Relaxed crystal structures

Ca2Cu2Sn3 (Cmcm), relaxed in r2SCAN+rVV10:
{"group": "Cmcm", "cell": {"a": 4.558, "b": 19.484, "c": 7.166}, "sites": [["Ca", "4c", 0, 0.0478, 0.25], ["Ca", "4c", 0, 0.8378, 0.25], ["Cu", "8f", 0, 0.3031, 0.5669], ["Sn", "4c", 0, 0.2233, 0.25], ["Sn", "8f", 0, 0.4298, 0.0544]]}

KCu4Sn2 (R-3m), relaxed in r2SCAN+rVV10:
{"group": "R-3m", "cell": {"a": 4.115, "c": 29.285}, "sites": [["K", "3a", 0, 0, 0], ["Cu", "6c", 0, 0, 0.1508], ["Cu", "6c", 0, 0, 0.4595], ["Sn", "6c", 0, 0, 0.243]]}

Nb5CuSn4 (P4/mmm), relaxed in r2SCAN+rVV10:
{"group": "P4/mmm", "cell": {"a": 3.509, "c": 15.957}, "sites": [["Nb", "1a", 0, 0, 0], ["Nb", "2h", 0.5, 0.5, 0.0974], ["Nb", "2g", 0, 0, 0.1933], ["Sn", "2h", 0.5, 0.5, 0.2828], ["Sn", "2g", 0, 0, 0.4042], ["Cu", "1d", 0.5, 0.5, 0.5]]}

NaCu2Sn (P-3m1), relaxed in r2SCAN+rVV10:
{"group": "P-3m1", "cell": {"a": 4.236, "c": 10.265}, "sites": [["Cu", "2c", 0, 0, 0.117], ["Cu", "2d", "1/3", "2/3", 0.9432], ["Sn", "2d", "1/3", "2/3", 0.2026], ["Na", "2d", "1/3", "2/3", 0.6193]]}

Cu5Sn4Bi2 (P-3m1), relaxed in r2SCAN+rVV10:
{"group": "P-3m1", "cell": {"a": 4.101, "c": 15.32}, "sites": [["Cu", "1a", 0, 0, 0], ["Cu", "2c", 0, 0, 0.1636], ["Cu", "2c", 0, 0, 0.3273], ["Sn", "2d", "1/3", "2/3", 0.081], ["Sn", "2d", "1/3", "2/3", 0.7506], ["Bi", "2d", "1/3", "2/3", 0.4154]]}

Cu5Pb2Sn4 (P-3m1), relaxed in r2SCAN+rVV10:
{"group": "P-3m1", "cell": {"a": 4.075, "c": 15.476}, "sites": [["Cu", "1a", 0, 0, 0], ["Cu", "2c", 0, 0, 0.1625], ["Cu", "2c", 0, 0, 0.3243], ["Sn", "2d", "1/3", "2/3", 0.0823], ["Sn", "2d", "1/3", "2/3", 0.7524], ["Pb", "2d", "1/3", "2/3", 0.4191]]}

Cu5Sn4Sb2 (P-3m1), relaxed in r2SCAN+rVV10:
{"group": "P-3m1", "cell": {"a": 4.08, "c": 14.845}, "sites": [["Cu", "1a", 0, 0, 0], ["Cu", "2c", 0, 0, 0.1696], ["Cu", "2c", 0, 0, 0.3408], ["Sn", "2d", "1/3", "2/3", 0.0838], ["Sn", "2d", "1/3", "2/3", 0.7429], ["Sb", "2d", "1/3", "2/3", 0.4233]]}

Cu5Sn6Sb2 (R-3m), relaxed in r2SCAN+rVV10:
{"group": "R-3m", "cell": {"a": 4.115, "c": 55.295}, "sites": [["Cu", "3a", 0, 0, 0], ["Cu", "6c", 0, 0, 0.0451], ["Cu", "6c", 0, 0, 0.0903], ["Sn", "6c", 0, 0, 0.3557], ["Sn", "6c", 0, 0, 0.2648], ["Sn", "6c", 0, 0, 0.4461], ["Sb", "6c", 0, 0, 0.1824]]}

Cu7Sn6Bi3 (R-3m), relaxed in r2SCAN+rVV10:
{"group": "R-3m", "cell": {"a": 4.124, "c": 66.713}, "sites": [["Cu", "3a", 0, 0, 0], ["Cu", "6c", 0, 0, 0.0374], ["Cu", "6c", 0, 0, 0.0747], ["Cu", "6c", 0, 0, 0.112], ["Sn", "6c", 0, 0, 0.352], ["Sn", "6c", 0, 0, 0.2771], ["Sn", "6c", 0, 0, 0.4269], ["Bi", "6c", 0, 0, 0.1997], ["Bi", "3b", 0, 0, 0.5]]}

Cu9Sn8Bi3 (R-3m), relaxed in r2SCAN+rVV10:
{"group": "R-3m", "cell": {"a": 4.118, "c": 81.973}, "sites": [["Cu", "3a", 0, 0, 0], ["Cu", "6c", 0, 0, 0.0305], ["Cu", "6c", 0, 0, 0.061], ["Cu", "6c", 0, 0, 0.0915], ["Cu", "6c", 0, 0, 0.1219], ["Sn", "6c", 0, 0, 0.318], ["Sn", "6c", 0, 0, 0.3792], ["Sn", "6c", 0, 0, 0.2569], ["Sn", "6c", 0, 0, 0.4404], ["Bi", "6c", 0, 0, 0.1937], ["Bi", "3b", 0, 0, 0.5]]}

Cu7Sn6Bi3 (R-3m), relaxed in r2SCAN:
{"group": "R-3m", "cell": {"a": 4.147, "c": 67.027}, "sites": [["Cu", "3a", 0, 0, 0], ["Cu", "6c", 0, 0, 0.0374], ["Cu", "6c", 0, 0, 0.0747], ["Cu", "6c", 0, 0, 0.1119], ["Sn", "6c", 0, 0, 0.352], ["Sn", "6c", 0, 0, 0.2771], ["Sn", "6c", 0, 0, 0.4269], ["Bi", "6c", 0, 0, 0.1996], ["Bi", "3b", 0, 0, 0.5]]}

Cu4Sn3Sb (P3m1), relaxed in r2SCAN+rVV10:
{"group": "P3m1", "cell": {"a": 4.159, "c": 20.086}, "sites": [["Cu", "1a", 0, 0, 0], ["Cu", "1a", 0, 0, 0.1237], ["Cu", "1a", 0, 0, 0.248], ["Cu", "1a", 0, 0, 0.3762], ["Cu", "1a", 0, 0, 0.8763], ["Cu", "1a", 0, 0, 0.7528], ["Cu", "1a", 0, 0, 0.6275], ["Cu", "1b", "1/3", "2/3", 0.429], ["Sn", "1b", "1/3", "2/3", 0.061], ["Sn", "1b", "1/3", "2/3", 0.8152], ["Sn", "1b", "1/3", "2/3", 0.302], ["Sn", "1c", "2/3", "1/3", 0.9379], ["Sn", "1c", "2/3", "1/3", 0.1841], ["Sn", "1c", "2/3", "1/3", 0.6911], ["Sb", "1c", "2/3", "1/3", 0.457], ["Sb", "1b", "1/3", "2/3", 0.5714]]}

Cu9Sn6Sb2 (P-3m1), relaxed in r2SCAN+rVV10:
{"group": "P-3m1", "cell": {"a": 4.186, "c": 20.648}, "sites": [["Cu", "1a", 0, 0, 0], ["Cu", "2c", 0, 0, 0.1198], ["Cu", "2c", 0, 0, 0.2406], ["Cu", "2c", 0, 0, 0.3652], ["Cu", "2d", "1/3", "2/3", 0.4162], ["Sn", "2d", "1/3", "2/3", 0.0592], ["Sn", "2d", "1/3", "2/3", 0.8204], ["Sn", "2d", "1/3", "2/3", 0.293], ["Sb", "2d", "1/3", "2/3", 0.5554]]}

Cu4Sn3As (P3m1), relaxed in r2SCAN+rVV10:
{"group": "P3m1", "cell": {"a": 4.087, "c": 19.797}, "sites": [["Cu", "1a", 0, 0, 0], ["Cu", "1a", 0, 0, 0.1268], ["Cu", "1a", 0, 0, 0.2537], ["Cu", "1a", 0, 0, 0.3845], ["Cu", "1a", 0, 0, 0.8728], ["Cu", "1a", 0, 0, 0.7459], ["Cu", "1a", 0, 0, 0.6149], ["Cu", "1b", "1/3", "2/3", 0.4485], ["Sn", "1b", "1/3", "2/3", 0.0626], ["Sn", "1b", "1/3", "2/3", 0.8102], ["Sn", "1b", "1/3", "2/3", 0.3132], ["Sn", "1c", "2/3", "1/3", 0.9359], ["Sn", "1c", "2/3", "1/3", 0.1889], ["Sn", "1c", "2/3", "1/3", 0.6787], ["As", "1c", "2/3", "1/3", 0.4488], ["As", "1b", "1/3", "2/3", 0.5722]]}

Cu4Sn3Sb (P-6m2), relaxed in r2SCAN+rVV10:
{"group": "P-6m2", "cell": {"a": 4.14, "c": 9.98}, "sites": [["Sb", "1c", "1/3", "2/3", 0], ["Cu", "2g", 0, 0, 0.1252], ["Sn", "2i", "2/3", "1/3", 0.2545], ["Cu", "2g", 0, 0, 0.3756], ["Sn", "1d", "1/3", "2/3", 0.5]]}

Cu4Sn3Sb (P63/mmc), relaxed in r2SCAN+rVV10:
{"group": "P6_3/mmc", "cell": {"a": 8.272, "c": 4.998}, "sites": [["Cu", "2a", 0, 0, 0], ["Cu", "6g", 0.5, 0, 0], ["Sn", "6h", 0.1658, 0.3316, 0.25], ["Sb", "2d", "1/3", "2/3", 0.75]]}
